Relaxed structures: Fm-3m CaO(100) on F-43m BeSe(110)

10 cells of CaO(100) on 6 of BeSe(110), with [021] along [001]; the film is strained by +2.0% and −3.8% in the plane and +0.6% along its normal. The learned potential PET-MAD placed the film on the substrate, for up to three pairs of terminations. DFT then relaxed up to 6 Å on each side of the interface, with the rest of the substrate held and the rest of the film rigid, and the same atoms of each slab alone.

The interface (60 Be, 80 Ca, 80 O and 60 Se atoms), relaxed in r2SCAN+rVV10:
280
Lattice="0 10.311 0 -10.9365 0 0 0 0 50.4" pbc="T T F"
Se -10.934 1.208 6.953
Se -7.289 1.208 6.953
Se -3.643 1.208 6.953
Se -10.934 6.363 6.953
Se -7.289 6.363 6.953
Se -3.643 6.363 6.953
Be -9.112 2.209 7.501
Be -5.466 2.209 7.501
Be -1.821 2.209 7.501
Be -9.112 7.365 7.501
Be -5.466 7.365 7.501
Be -1.821 7.365 7.501
Be -10.934 0.011 8.832
Be -7.288 0.011 8.832
Be -3.643 0.011 8.832
Be -10.934 5.167 8.832
Be -7.288 5.167 8.832
Be -3.643 5.167 8.832
Se -9.112 3.871 8.894
Se -5.467 3.871 8.894
Se -1.821 3.871 8.894
Se -9.112 9.027 8.894
Se -5.467 9.027 8.894
Se -1.821 9.027 8.894
Se -7.29 1.28 10.701
Se -3.645 1.28 10.701
Se 0.001 1.28 10.701
Be -9.112 2.573 10.723
Be -5.467 2.573 10.723
Be -1.821 2.573 10.723
Se -7.29 6.436 10.701
Se -3.645 6.436 10.701
Se 0.001 6.436 10.701
Be -9.112 7.729 10.723
Be -5.467 7.729 10.723
Be -1.821 7.729 10.723
Be -7.291 0 12.522
Be -3.646 0 12.522
Be 0 0 12.522
Se -9.114 3.867 12.522
Se -5.468 3.867 12.522
Se -1.823 3.867 12.522
Be -7.291 5.155 12.522
Be -3.646 5.155 12.522
Be 0 5.155 12.522
Se -9.114 9.022 12.522
Se -5.468 9.022 12.522
Se -1.823 9.022 12.522
Se -7.291 1.289 14.345
Se -3.646 1.289 14.345
Se 0 1.289 14.345
Be -9.114 2.578 14.345
Be -5.468 2.578 14.345
Be -1.823 2.578 14.345
Se -7.291 6.444 14.345
Se -3.646 6.444 14.345
Se 0 6.444 14.345
Be -9.114 7.733 14.345
Be -5.468 7.733 14.345
Be -1.823 7.733 14.345
Be -7.291 0 16.168
Be -3.646 0 16.168
Be 0 0 16.168
Se -9.114 3.867 16.168
Se -5.468 3.867 16.168
Se -1.823 3.867 16.168
Be -7.291 5.155 16.168
Be -3.646 5.155 16.168
Be 0 5.155 16.168
Se -9.114 9.022 16.168
Se -5.468 9.022 16.168
Se -1.823 9.022 16.168
Se -7.291 1.289 17.99
Se -3.646 1.289 17.99
Se 0 1.289 17.99
Be -9.114 2.578 17.99
Be -5.468 2.578 17.99
Be -1.823 2.578 17.99
Se -7.291 6.444 17.99
Se -3.646 6.444 17.99
Se 0 6.444 17.99
Be -9.114 7.733 17.99
Be -5.468 7.733 17.99
Be -1.823 7.733 17.99
Se -9.12 3.859 19.818
Se -5.472 3.859 19.817
Se -1.826 3.858 19.819
Be -7.295 5.152 19.797
Be -3.65 5.153 19.804
Be -0.006 5.154 19.8
Se -9.111 9.012 19.816
Se -5.468 9.011 19.817
Se -1.824 9.012 19.813
Be -10.935 10.305 19.791
Be -7.29 10.309 19.793
Be -3.646 10.307 19.79
Se -7.294 1.308 21.624
Se -3.644 1.299 21.622
Se 0.001 1.293 21.63
Se -7.296 6.445 21.633
Se -3.655 6.446 21.645
Se -0.009 6.455 21.633
Be -9.112 2.597 21.684
Be -5.458 2.594 21.68
Be -1.813 2.584 21.68
Be -9.125 7.734 21.679
Be -5.482 7.736 21.681
Be -1.844 7.743 21.675
Be -0.032 9.947 23.015
Be -7.316 9.982 23.025
Be -3.674 9.956 22.999
Be -7.276 4.827 23.071
Be -10.916 4.865 23.103
Be -3.626 4.859 23.135
Se -1.796 3.8 23.538
Se -9.14 8.95 23.541
Se -5.503 8.952 23.547
Se -9.092 3.797 23.568
Se -5.448 3.795 23.556
Se -1.862 8.939 23.558
Ca -4.628 3.038 26.635
O -3.528 5.12 26.634
O -0.235 6.133 26.639
Ca -2.417 7.187 26.643
Ca -10.066 8.206 26.643
O -5.717 0.979 26.683
Ca -0.248 0.992 26.712
Ca -7.913 2.028 26.662
O -2.445 1.998 26.722
O -10.108 3.044 26.748
O -6.821 4.092 26.712
Ca -1.341 4.06 26.661
Ca -8.993 5.101 26.677
Ca -5.708 6.148 26.672
O -7.883 7.161 26.697
O -4.59 8.197 26.741
Ca -6.791 9.226 26.67
O -1.311 9.244 26.742
O -8.984 10.28 26.698
Ca -3.517 10.258 26.707
Ca -5.715 0.988 29.039
O -7.895 2.016 29.037
O -4.619 3.051 29.027
Ca -6.803 4.078 29.042
O -1.346 4.085 29.035
O -8.997 5.114 29.041
Ca -3.523 5.109 29.027
O -5.704 6.137 29.037
Ca -0.242 6.14 29.031
Ca -7.896 7.17 29.042
O -2.419 7.162 29.029
O -10.077 8.196 29.03
O -6.803 9.233 29.036
Ca -8.987 10.264 29.042
O -3.526 10.266 29.049
O -0.242 0.985 29.054
Ca -2.437 2.019 29.051
Ca -10.086 3.049 29.056
Ca -4.611 8.198 29.053
Ca -1.327 9.228 29.053
O -5.709 0.984 31.441
Ca -0.241 0.984 31.441
Ca -7.897 2.016 31.441
O -2.428 2.016 31.441
O -10.084 3.047 31.441
Ca -4.616 3.047 31.441
O -6.803 4.078 31.441
Ca -1.335 4.078 31.441
Ca -8.99 5.109 31.441
O -3.522 5.109 31.441
Ca -5.709 6.14 31.441
O -0.241 6.14 31.441
O -7.897 7.171 31.441
Ca -2.428 7.171 31.441
Ca -10.084 8.202 31.441
O -4.616 8.202 31.441
Ca -6.803 9.233 31.441
O -1.335 9.233 31.441
O -8.99 10.264 31.441
Ca -3.522 10.264 31.441
Ca -5.709 0.984 33.852
O -0.241 0.984 33.852
O -7.897 2.016 33.852
Ca -2.428 2.016 33.852
Ca -10.084 3.047 33.852
O -4.616 3.047 33.852
Ca -6.803 4.078 33.852
O -1.335 4.078 33.852
O -8.99 5.109 33.852
Ca -3.522 5.109 33.852
O -5.709 6.14 33.852
Ca -0.241 6.14 33.852
Ca -7.897 7.171 33.852
O -2.428 7.171 33.852
O -10.084 8.202 33.852
Ca -4.616 8.202 33.852
O -6.803 9.233 33.852
Ca -1.335 9.233 33.852
Ca -8.99 10.264 33.852
O -3.522 10.264 33.852
O -5.709 0.984 36.264
Ca -0.241 0.984 36.264
Ca -7.897 2.016 36.264
O -2.428 2.016 36.264
O -10.084 3.047 36.264
Ca -4.616 3.047 36.264
O -6.803 4.078 36.264
Ca -1.335 4.078 36.264
Ca -8.99 5.109 36.264
O -3.522 5.109 36.264
Ca -5.709 6.14 36.264
O -0.241 6.14 36.264
O -7.897 7.171 36.264
Ca -2.428 7.171 36.264
Ca -10.084 8.202 36.264
O -4.616 8.202 36.264
Ca -6.803 9.233 36.264
O -1.335 9.233 36.264
O -8.99 10.264 36.264
Ca -3.522 10.264 36.264
Ca -5.709 0.984 38.676
O -0.241 0.984 38.676
O -7.897 2.016 38.676
Ca -2.428 2.016 38.676
Ca -10.084 3.047 38.676
O -4.616 3.047 38.676
Ca -6.803 4.078 38.676
O -1.335 4.078 38.676
O -8.99 5.109 38.676
Ca -3.522 5.109 38.676
O -5.709 6.14 38.676
Ca -0.241 6.14 38.676
Ca -7.897 7.171 38.676
O -2.428 7.171 38.676
O -10.084 8.202 38.676
Ca -4.616 8.202 38.676
O -6.803 9.233 38.676
Ca -1.335 9.233 38.676
Ca -8.99 10.264 38.676
O -3.522 10.264 38.676
O -5.711 0.985 41.064
Ca -0.24 0.982 41.075
Ca -7.896 2.013 41.075
O -2.43 2.016 41.064
O -10.085 3.047 41.064
Ca -4.615 3.045 41.075
O -6.804 4.079 41.064
Ca -1.334 4.076 41.075
Ca -8.989 5.107 41.075
O -3.523 5.11 41.064
Ca -5.708 6.138 41.075
O -0.242 6.141 41.064
O -7.898 7.172 41.064
Ca -2.427 7.169 41.075
Ca -10.083 8.2 41.075
O -4.617 8.203 41.064
Ca -6.802 9.231 41.075
O -1.336 9.234 41.064
O -8.992 10.265 41.064
Ca -3.521 10.262 41.075
O -0.241 0.982 43.419
O -7.897 2.013 43.419
O -4.616 3.045 43.419
O -1.335 4.076 43.419
O -8.99 5.107 43.419
O -5.71 6.138 43.419
O -2.429 7.169 43.419
O -10.084 8.2 43.419
O -6.803 9.231 43.419
O -3.522 10.262 43.419
Ca -5.708 0.982 43.454
Ca -2.427 2.013 43.454
Ca -10.083 3.044 43.454
Ca -6.802 4.075 43.454
Ca -3.521 5.106 43.454
Ca -0.24 6.137 43.454
Ca -7.896 7.168 43.454
Ca -4.615 8.2 43.454
Ca -1.334 9.231 43.454
Ca -8.989 10.262 43.454

The strained slab of Fm-3m CaO(100) alone (80 Ca and 80 O atoms), relaxed in r2SCAN+rVV10:
160
Lattice="0 10.311 0 -10.9365 0 0 0 0 30.24" pbc="T T F"
Ca -0.246 0.982 6.735
Ca -7.901 2.013 6.735
Ca -4.62 3.044 6.735
Ca -1.339 4.075 6.735
Ca -8.995 5.106 6.735
Ca -5.714 6.137 6.735
Ca -2.433 7.168 6.735
Ca -10.089 8.199 6.735
Ca -6.808 9.23 6.735
Ca -3.527 10.261 6.735
O -5.715 0.982 6.758
O -2.434 2.013 6.758
O -10.089 3.044 6.758
O -6.808 4.075 6.758
O -3.527 5.106 6.758
O -0.246 6.137 6.758
O -7.902 7.168 6.758
O -4.621 8.199 6.758
O -1.34 9.23 6.758
O -8.995 10.262 6.758
Ca -5.714 0.982 9.106
O -0.246 0.982 9.096
O -7.902 2.013 9.096
Ca -2.433 2.013 9.106
Ca -10.089 3.044 9.106
O -4.621 3.044 9.096
Ca -6.808 4.075 9.106
O -1.34 4.075 9.096
O -8.995 5.106 9.096
Ca -3.527 5.106 9.106
O -5.715 6.138 9.096
Ca -0.246 6.137 9.106
Ca -7.902 7.168 9.106
O -2.433 7.169 9.096
O -10.089 8.2 9.096
Ca -4.621 8.2 9.106
O -6.808 9.231 9.096
Ca -1.34 9.231 9.106
Ca -8.995 10.262 9.106
O -3.527 10.262 9.096
O -5.714 0.983 11.503
Ca -0.246 0.983 11.503
Ca -7.902 2.014 11.503
O -2.433 2.014 11.503
O -10.089 3.045 11.503
Ca -4.621 3.045 11.503
O -6.808 4.076 11.503
Ca -1.34 4.076 11.503
Ca -8.995 5.107 11.503
O -3.527 5.107 11.503
Ca -5.714 6.138 11.503
O -0.246 6.138 11.503
O -7.902 7.169 11.503
Ca -2.433 7.169 11.503
Ca -10.089 8.2 11.503
O -4.621 8.2 11.503
Ca -6.808 9.231 11.503
O -1.34 9.231 11.503
O -8.995 10.262 11.503
Ca -3.527 10.262 11.503
Ca -5.714 0.983 13.914
O -0.246 0.983 13.914
O -7.902 2.014 13.914
Ca -2.433 2.014 13.914
Ca -10.089 3.045 13.914
O -4.621 3.045 13.914
Ca -6.808 4.076 13.914
O -1.34 4.076 13.914
O -8.995 5.107 13.914
Ca -3.527 5.107 13.914
O -5.714 6.138 13.914
Ca -0.246 6.138 13.914
Ca -7.902 7.169 13.914
O -2.433 7.169 13.914
O -10.089 8.2 13.914
Ca -4.621 8.2 13.914
O -6.808 9.231 13.914
Ca -1.34 9.231 13.914
Ca -8.995 10.262 13.914
O -3.527 10.262 13.914
O -5.714 0.983 16.326
Ca -0.246 0.983 16.326
Ca -7.902 2.014 16.326
O -2.433 2.014 16.326
O -10.089 3.045 16.326
Ca -4.621 3.045 16.326
O -6.808 4.076 16.326
Ca -1.34 4.076 16.326
Ca -8.995 5.107 16.326
O -3.527 5.107 16.326
Ca -5.714 6.138 16.326
O -0.246 6.138 16.326
O -7.902 7.169 16.326
Ca -2.433 7.169 16.326
Ca -10.089 8.2 16.326
O -4.621 8.2 16.326
Ca -6.808 9.231 16.326
O -1.34 9.231 16.326
O -8.995 10.262 16.326
Ca -3.527 10.262 16.326
Ca -5.714 0.983 18.738
O -0.246 0.983 18.738
O -7.902 2.014 18.738
Ca -2.433 2.014 18.738
Ca -10.089 3.045 18.738
O -4.621 3.045 18.738
Ca -6.808 4.076 18.738
O -1.34 4.076 18.738
O -8.995 5.107 18.738
Ca -3.527 5.107 18.738
O -5.714 6.138 18.738
Ca -0.246 6.138 18.738
Ca -7.902 7.169 18.738
O -2.433 7.169 18.738
O -10.089 8.2 18.738
Ca -4.621 8.2 18.738
O -6.808 9.231 18.738
Ca -1.34 9.231 18.738
Ca -8.995 10.262 18.738
O -3.527 10.262 18.738
O -5.716 0.983 21.126
Ca -0.245 0.98 21.137
Ca -7.901 2.012 21.137
O -2.435 2.014 21.126
O -10.09 3.045 21.126
Ca -4.62 3.043 21.137
O -6.809 4.077 21.126
Ca -1.339 4.074 21.137
Ca -8.994 5.105 21.137
O -3.529 5.108 21.126
Ca -5.713 6.136 21.137
O -0.247 6.139 21.126
O -7.903 7.17 21.126
Ca -2.432 7.167 21.137
Ca -10.088 8.198 21.137
O -4.622 8.201 21.126
Ca -6.807 9.229 21.137
O -1.341 9.232 21.126
O -8.997 10.263 21.126
Ca -3.526 10.26 21.137
Ca -5.713 0.98 23.515
O -0.246 0.98 23.481
O -7.902 2.011 23.481
Ca -2.433 2.011 23.515
Ca -10.088 3.042 23.515
O -4.621 3.043 23.481
Ca -6.807 4.073 23.515
O -1.34 4.074 23.481
O -8.995 5.105 23.481
Ca -3.526 5.104 23.515
O -5.715 6.136 23.481
Ca -0.245 6.136 23.515
Ca -7.901 7.167 23.515
O -2.434 7.167 23.481
O -10.089 8.198 23.481
Ca -4.62 8.198 23.515
O -6.808 9.229 23.481
Ca -1.339 9.229 23.515
Ca -8.994 10.26 23.515
O -3.527 10.26 23.481
